Relaxed crystal structures

Sm2Fe4Co13 (R3m), relaxed in r2SCAN:
{"group": "R3m", "cell": {"a": 8.361, "c": 12.295}, "sites": [["Sm", "3a", 0, 0, 0], ["Sm", "3a", 0, 0, 0.3176], ["Fe", "3a", 0, 0, 0.5682], ["Fe", "9b", 0.1699, 0.8301, 0.4939], ["Co", "3a", 0, 0, 0.7556], ["Co", "9b", 0.1683, 0.8317, 0.833], ["Co", "9b", 0.1679, 0.8321, 0.15], ["Co", "18c", 0.0468, 0.379, 0.3265]]}

Sm2Fe4Co13 (C2/m), relaxed in r2SCAN:
{"group": "C2/m", "cell": {"a": 9.462, "b": 8.384, "c": 6.336, "beta": 99.65}, "sites": [["Sm", "4i", 0.3427, 0, 0.6495], ["Fe", "4i", 0.0965, 0, 0.9015], ["Fe", "4g", 0, 0.2894, 0], ["Co", "4e", 0.25, 0.25, 0], ["Co", "2c", 0, 0, 0.5], ["Co", "8j", 0.1448, 0.1444, 0.2905], ["Co", "8j", 0.9066, 0.2468, 0.3402], ["Co", "4i", 0.6651, 0, 0.8446]]}
